Relaxed surfaces of VO24Mo5Ca6 (P-1)

Miller indices refer to the conventional cell with roughly a = 7.4 Å, b = 11.6 Å, c = 11.4 Å, alpha = 89.7°, beta = 89.9°, gamma = 71.5°. A slab's termination, or an adsorbate's site, needn't be the most stable one. Unless it was free, the lattice is the bulk crystal's, which may come from another functional.

A (001) slab with H added as an adsorbate (12 Ca, 1 H, 10 Mo, 48 O and 2 V atoms, net moment 1 μB), relaxed in r2SCAN+U with the first 24 atoms held:
73
Lattice="7.3913 0 0 -3.6629 11.031 0 0 0 25.5383" pbc="T T F"
O -0.502 6.191 6.318
O 2.367 6.642 6.312
O 3.23 9.944 6.3
O -1.29 10.339 6.316
O 3.026 2.658 6.4
O 5.888 2.742 6.47
Mo 0.932 6.455 7.291
Mo -2.731 10.146 7.286
Ca 0.978 10.168 7.288
Ca 0.854 2.802 7.389
V 4.364 2.816 7.36
Ca 4.633 6.435 7.354
O 4.936 1.31 8.113
O 0.66 0.643 8.212
O 4.318 4.314 8.19
O 1.214 4.947 8.243
O 0.643 8.018 8.152
O -2.455 8.617 8.207
O 2.549 2.426 9.122
O -1.202 6.112 9.146
O 3.084 6.839 9.129
O 2.51 9.803 9.114
O -0.534 10.549 9.134
O -0.56 3.154 9.236
Mo 2.783 0.962 10.116
Ca 6.473 0.966 10.094
Mo -0.897 4.649 10.121
Ca 2.794 4.635 10.073
Ca -0.885 8.33 10.059
Mo 2.805 8.326 10.067
O 1.34 8.004 11.008
O 1.316 0.636 11.054
O 4.246 1.316 11.053
O 5.036 4.365 11.104
O 0.559 4.991 11.073
O 4.25 8.615 11.061
O -0.517 2.508 12.019
O 2.371 3.117 11.996
O 3.151 6.149 11.974
O -1.261 6.83 11.992
O -0.472 9.865 11.961
O 2.409 10.487 11.974
Ca 0.962 6.501 12.884
Mo 4.636 6.486 12.894
Mo 0.928 2.827 12.993
Ca 4.622 2.821 12.98
Ca -2.71 10.147 12.986
Mo 0.969 10.162 12.96
O 1.317 8.664 13.845
O 4.354 0.628 13.901
O 1.214 1.332 13.92
O 0.639 4.322 13.929
O 4.924 5.07 13.932
O 4.35 7.909 13.893
O 6.194 2.534 14.833
O 3.022 3.14 14.842
O -1.148 9.837 14.782
O 3.098 10.479 14.817
O 2.345 6.234 14.968
O -0.419 6.769 15.055
H 0.522 6.687 15.309
Ca 2.804 0.903 15.688
Mo 6.496 0.985 15.73
Ca 2.848 8.39 15.741
Ca -1.028 4.619 15.765
Mo 2.669 4.64 15.786
V -0.911 8.466 15.813
O 5.074 0.792 16.721
O 0.537 1.176 16.709
O -2.316 8.258 16.682
O 0.461 8.7 16.709
O 1.24 4.384 16.758
O 4.103 4.842 16.763

A (001) slab with H added as an adsorbate (12 Ca, 1 H, 10 Mo, 48 O and 2 V atoms, net moment 1 μB), relaxed in r2SCAN+U with the first 24 atoms held:
73
Lattice="7.3913 0 0 -3.6629 11.031 0 0 0 25.5383" pbc="T T F"
O -0.502 6.191 6.318
O 2.367 6.642 6.312
O 3.23 9.944 6.3
O -1.29 10.339 6.316
O 3.026 2.658 6.4
O 5.888 2.742 6.47
Mo 0.932 6.455 7.291
Mo -2.731 10.146 7.286
Ca 0.978 10.168 7.288
Ca 0.854 2.802 7.389
V 4.364 2.816 7.36
Ca 4.633 6.435 7.354
O 4.936 1.31 8.113
O 0.66 0.643 8.212
O 4.318 4.314 8.19
O 1.214 4.947 8.243
O 0.643 8.018 8.152
O -2.455 8.617 8.207
O 2.549 2.426 9.122
O -1.202 6.112 9.146
O 3.084 6.839 9.129
O 2.51 9.803 9.114
O -0.534 10.549 9.134
O -0.56 3.154 9.236
Mo 2.781 0.961 10.114
Ca 6.474 0.97 10.074
Mo -0.901 4.647 10.124
Ca 2.795 4.646 10.083
Ca -0.89 8.316 10.058
Mo 2.806 8.328 10.068
O 1.349 8.02 11.033
O 4.254 8.649 11.036
O 1.312 0.646 11.053
O 4.244 1.292 11.065
O 5.033 4.322 11.082
O 0.545 4.987 11.097
O -0.516 2.48 12.031
O 2.384 3.107 11.995
O 3.186 6.156 11.981
O -1.313 6.825 11.988
O -0.498 9.863 11.951
O 2.431 10.509 11.958
Mo 0.969 10.177 12.904
Mo 0.94 2.803 12.981
Ca 4.633 2.818 12.987
Ca 0.929 6.501 12.956
Mo 4.628 6.497 12.956
Ca -2.722 10.144 12.97
O 1.283 8.698 13.827
O 4.321 0.597 13.895
O 1.248 1.319 13.923
O 0.663 4.294 13.922
O 4.929 5.018 13.92
O 4.268 7.976 13.866
O 2.494 6.172 14.838
O -0.651 6.881 14.835
O 3.1 10.486 14.834
O 6.212 2.518 14.869
O 3.089 3.106 14.899
O -1.19 9.763 14.89
Ca 2.73 8.34 15.63
Ca 2.801 0.903 15.698
Ca -0.892 4.703 15.665
V -0.859 8.32 15.74
Mo 6.5 0.976 15.767
Mo 2.801 4.66 15.774
O 5.063 0.754 16.741
O 0.547 1.157 16.747
O 0.503 8.5 16.651
O 1.365 4.477 16.756
O 4.237 4.919 16.752
O -2.411 8.106 16.769
H -2.318 7.629 17.6

A (001) slab with H added as an adsorbate (12 Ca, 1 H, 10 Mo, 48 O and 2 V atoms, net moment 1 μB), relaxed in r2SCAN+U with the first 24 atoms held:
73
Lattice="7.3913 0 0 -3.6629 11.031 0 0 0 25.5383" pbc="T T F"
O -0.502 6.191 6.318
O 2.367 6.642 6.312
O 3.23 9.944 6.3
O -1.29 10.339 6.316
O 3.026 2.658 6.4
O 5.888 2.742 6.47
Mo 0.932 6.455 7.291
Mo -2.731 10.146 7.286
Ca 0.978 10.168 7.288
Ca 0.854 2.802 7.389
V 4.364 2.816 7.36
Ca 4.633 6.435 7.354
O 4.936 1.31 8.113
O 0.66 0.643 8.212
O 4.318 4.314 8.19
O 1.214 4.947 8.243
O 0.643 8.018 8.152
O -2.455 8.617 8.207
O 2.549 2.426 9.122
O -1.202 6.112 9.146
O 3.084 6.839 9.129
O 2.51 9.803 9.114
O -0.534 10.549 9.134
O -0.56 3.154 9.236
Mo 2.783 0.963 10.114
Ca 6.471 0.968 10.08
Mo -0.897 4.648 10.124
Ca 2.793 4.643 10.077
Ca -0.883 8.319 10.058
Mo 2.805 8.326 10.068
O 1.35 8.013 11.03
O 4.256 8.64 11.039
O 1.315 0.643 11.055
O 4.244 1.303 11.059
O 5.034 4.335 11.09
O 0.549 4.982 11.097
O -0.521 2.486 12.035
O 2.383 3.114 11.99
O 3.171 6.145 11.964
O -1.289 6.817 11.971
O -0.479 9.855 11.966
O 2.417 10.502 11.972
Mo 4.634 6.48 12.909
Mo 0.973 10.162 12.944
Mo 0.939 2.816 12.978
Ca 4.635 2.815 12.99
Ca 0.934 6.508 12.974
Ca -2.719 10.15 12.952
O 4.316 7.957 13.835
O 1.33 8.683 13.85
O 4.339 0.609 13.91
O 1.225 1.324 13.914
O 0.637 4.295 13.929
O 4.953 5.035 13.906
O 2.499 6.17 14.844
O -1.136 9.776 14.824
O 3.109 10.484 14.824
O 6.165 2.512 14.928
O 3.057 3.107 14.853
O -0.582 6.896 14.92
Ca 2.87 8.316 15.63
Ca 2.762 0.924 15.655
Ca -0.922 4.718 15.708
V -0.928 8.347 15.744
Mo 6.457 0.949 15.78
Mo 2.768 4.643 15.765
O 1.333 4.45 16.747
O 4.204 4.858 16.741
O -2.294 8.176 16.652
O 5.02 0.656 16.755
O 0.504 1.126 16.759
O 0.629 8.589 16.76
H 0.58 9.23 17.477

A (001) slab (12 Ca, 10 Mo, 48 O and 2 V atoms, net moment 2 μB), relaxed in r2SCAN+U with the first 24 atoms held:
72
Lattice="7.3913 0 0 -3.6629 11.031 0 0 0 25.5383" pbc="T T F"
O -0.502 6.191 6.318
O 2.367 6.642 6.312
O 3.23 9.944 6.3
O -1.29 10.339 6.316
O 3.026 2.658 6.4
O 5.888 2.742 6.47
Mo 0.932 6.455 7.291
Mo -2.731 10.146 7.286
Ca 0.978 10.168 7.288
Ca 0.854 2.802 7.389
V 4.364 2.816 7.36
Ca 4.633 6.435 7.354
O 4.936 1.31 8.113
O 0.66 0.643 8.212
O 4.318 4.314 8.19
O 1.214 4.947 8.243
O 0.643 8.018 8.152
O -2.455 8.617 8.207
O 2.549 2.426 9.122
O -1.202 6.112 9.146
O 3.084 6.839 9.129
O 2.51 9.803 9.114
O -0.534 10.549 9.134
O -0.56 3.154 9.236
Mo 2.78 0.962 10.114
Ca 6.471 0.969 10.078
Mo -0.898 4.648 10.124
Ca 2.794 4.642 10.078
Ca -0.887 8.321 10.058
Mo 2.803 8.326 10.068
O 1.344 8.007 11.019
O 1.311 0.643 11.052
O 4.243 1.3 11.059
O 5.032 4.344 11.091
O 0.551 4.986 11.091
O 4.248 8.626 11.057
O 2.416 10.5 11.948
O -0.518 2.491 12.022
O 2.384 3.111 11.983
O 3.172 6.157 11.987
O -1.283 6.817 11.982
O -0.496 9.858 11.954
Mo 4.643 6.478 12.923
Mo 0.968 10.163 12.917
Mo 0.94 2.811 12.974
Ca 4.64 2.806 12.983
Ca 0.944 6.486 12.963
Ca -2.732 10.157 12.964
O 1.306 8.671 13.807
O 4.328 0.596 13.895
O 1.221 1.323 13.912
O 0.647 4.289 13.927
O 4.992 5.038 13.908
O 4.405 7.941 13.913
O 3.072 3.104 14.83
O 2.518 6.16 14.832
O 3.08 10.463 14.8
O 6.172 2.504 14.887
O -0.586 6.829 14.931
O -1.206 9.827 14.857
Ca 2.771 0.922 15.686
V -1.152 8.333 15.691
Ca 2.726 8.318 15.653
Mo 6.46 0.942 15.75
Mo 2.793 4.632 15.755
Ca -0.888 4.654 15.751
O -2.494 8.167 16.641
O 0.373 8.258 16.582
O 5.027 0.68 16.725
O 0.504 1.129 16.729
O 1.364 4.425 16.742
O 4.235 4.824 16.724
